Relaxed structures from a DFT study of Bi on Ir's site at the coherent twin boundary on (111) in Ir (Fm-3m)

They can include metastable forms and reference structures, such as a clean host or a free molecule. Learned potentials proposed many of the starting structures, and made any amorphous part.

A guest at one site (BiIr191), relaxed in r2SCAN:
192
Lattice="8.1569 -4.7094 0 0 9.4187 0 0 0 35.5277" pbc="T T T"
Ir 4.078 -2.355 -0.003
Ir 6.767 -2.303 -0.003
Bi 0 0 -0.003
Ir 2.779 0 -0.003
Ir 5.438 0 -0.003
Ir 6.767 2.303 -0.003
Ir 1.39 2.407 -0.003
Ir 4.078 2.355 -0.003
Ir 0 4.709 -0.003
Ir 2.719 4.709 -0.003
Ir 5.378 4.709 -0.003
Ir 1.39 7.012 -0.003
Ir 5.444 -3.143 2.223
Ir 4.085 -0.787 2.231
Ir 6.796 -0.779 2.231
Ir 2.713 1.567 2.223
Ir 5.433 1.566 2.231
Ir 1.361 3.931 2.231
Ir 4.072 3.922 2.231
Ir 0 6.286 2.223
Ir 2.724 6.275 2.231
Ir 1.395 -0.805 2.288
Ir 0 1.611 2.288
Ir 6.762 3.904 2.288
Ir 6.795 -3.923 4.464
Ir 2.732 -1.577 4.478
Ir 5.442 -1.57 4.454
Ir 1.362 0.786 4.464
Ir 4.076 0.781 4.454
Ir 6.795 0.789 4.454
Ir 2.715 3.14 4.454
Ir 5.425 3.132 4.478
Ir 0 3.155 4.478
Ir 1.362 5.498 4.454
Ir 4.081 5.49 4.454
Ir 0 7.846 4.464
Ir 4.078 -2.354 6.66
Ir 6.796 -2.355 6.67
Ir 0 0 6.665
Ir 2.719 0.001 6.67
Ir 5.438 0 6.665
Ir 1.361 2.354 6.67
Ir 4.079 2.355 6.66
Ir 6.798 2.354 6.67
Ir 0 4.709 6.66
Ir 2.719 4.709 6.665
Ir 5.438 4.711 6.67
Ir 1.359 7.063 6.67
Ir 5.439 -3.14 8.89
Ir 1.36 -0.785 8.892
Ir 4.079 -0.786 8.894
Ir 6.798 -0.783 8.894
Ir 0 1.57 8.892
Ir 2.718 1.569 8.89
Ir 5.436 1.57 8.894
Ir 1.359 3.926 8.894
Ir 4.077 3.923 8.894
Ir 6.797 3.924 8.892
Ir 0 6.28 8.89
Ir 2.721 6.279 8.894
Ir 4.079 -2.355 11.117
Ir 6.798 -2.354 11.119
Ir 0 0 11.118
Ir 2.719 -0.001 11.119
Ir 5.438 0 11.117
Ir 1.359 2.355 11.119
Ir 4.078 2.354 11.117
Ir 6.796 2.355 11.119
Ir 0 4.71 11.117
Ir 2.719 4.709 11.117
Ir 5.438 4.708 11.119
Ir 1.36 7.064 11.119
Ir 6.797 -3.925 13.323
Ir 2.719 -1.57 13.324
Ir 5.437 -1.57 13.323
Ir 1.359 0.785 13.323
Ir 4.079 0.785 13.323
Ir 6.798 0.784 13.323
Ir 0 3.14 13.324
Ir 2.72 3.14 13.323
Ir 5.437 3.139 13.324
Ir 1.359 5.494 13.323
Ir 4.078 5.495 13.323
Ir 0 7.849 13.323
Ir 5.438 -3.14 15.544
Ir 1.359 -0.785 15.543
Ir 4.078 -0.785 15.544
Ir 6.798 -0.785 15.544
Ir 0 1.57 15.543
Ir 2.719 1.57 15.544
Ir 5.438 1.57 15.544
Ir 1.359 3.925 15.544
Ir 4.079 3.924 15.544
Ir 6.797 3.924 15.543
Ir 0 6.28 15.544
Ir 2.719 6.28 15.544
Ir 4.078 -2.355 17.76
Ir 6.797 -2.355 17.76
Ir 0 0 17.76
Ir 2.719 0 17.76
Ir 5.438 0 17.76
Ir 1.36 2.355 17.76
Ir 4.078 2.355 17.76
Ir 6.797 2.355 17.76
Ir 0 4.709 17.76
Ir 2.719 4.709 17.76
Ir 5.438 4.709 17.76
Ir 1.36 7.064 17.76
Ir 6.797 -3.924 19.977
Ir 2.719 -1.57 19.977
Ir 5.438 -1.57 19.977
Ir 1.359 0.785 19.977
Ir 4.078 0.785 19.977
Ir 6.798 0.785 19.977
Ir 0 3.139 19.977
Ir 2.719 3.139 19.977
Ir 5.438 3.14 19.977
Ir 1.359 5.494 19.977
Ir 4.079 5.495 19.977
Ir 0 7.849 19.977
Ir 5.437 -3.139 22.197
Ir 1.359 -0.785 22.197
Ir 4.079 -0.785 22.198
Ir 6.798 -0.784 22.198
Ir 0 1.57 22.197
Ir 2.719 1.57 22.197
Ir 5.437 1.57 22.198
Ir 1.359 3.925 22.198
Ir 4.078 3.924 22.198
Ir 6.797 3.925 22.197
Ir 0 6.279 22.197
Ir 2.72 6.279 22.198
Ir 4.078 -2.354 24.404
Ir 6.796 -2.355 24.402
Ir 0 0 24.403
Ir 2.719 0.001 24.402
Ir 5.438 0 24.404
Ir 1.36 2.354 24.402
Ir 4.079 2.355 24.404
Ir 6.798 2.354 24.402
Ir 0 4.709 24.404
Ir 2.719 4.709 24.404
Ir 5.438 4.71 24.402
Ir 1.359 7.063 24.402
Ir 6.797 -3.924 26.629
Ir 2.718 -1.569 26.63
Ir 5.436 -1.57 26.627
Ir 1.36 0.785 26.629
Ir 4.079 0.786 26.627
Ir 6.798 0.783 26.627
Ir 0 3.138 26.63
Ir 2.721 3.14 26.627
Ir 5.439 3.14 26.63
Ir 1.359 5.493 26.627
Ir 4.077 5.496 26.627
Ir 0 7.849 26.629
Ir 4.079 -2.355 28.86
Ir 6.798 -2.354 28.851
Ir 0 0 28.856
Ir 2.719 -0.001 28.851
Ir 5.438 0 28.856
Ir 1.359 2.355 28.851
Ir 4.078 2.354 28.86
Ir 6.796 2.355 28.851
Ir 0 4.71 28.86
Ir 2.719 4.709 28.856
Ir 5.438 4.708 28.851
Ir 1.361 7.064 28.851
Ir 5.425 -3.132 31.043
Ir 2.732 1.577 31.043
Ir 0 6.264 31.043
Ir 1.362 -0.786 31.057
Ir 4.076 -0.781 31.067
Ir 6.795 -0.789 31.067
Ir 0 1.572 31.057
Ir 5.442 1.57 31.067
Ir 1.362 3.921 31.067
Ir 4.081 3.928 31.067
Ir 6.795 3.923 31.057
Ir 2.715 6.279 31.067
Ir 6.762 -3.904 33.232
Ir 1.395 0.805 33.232
Ir 0 7.808 33.232
Ir 2.713 -1.567 33.298
Ir 5.433 -1.566 33.29
Ir 4.085 0.787 33.29
Ir 6.796 0.779 33.29
Ir 0 3.133 33.298
Ir 2.724 3.144 33.29
Ir 5.444 3.143 33.298
Ir 1.361 5.488 33.29
Ir 4.072 5.496 33.29
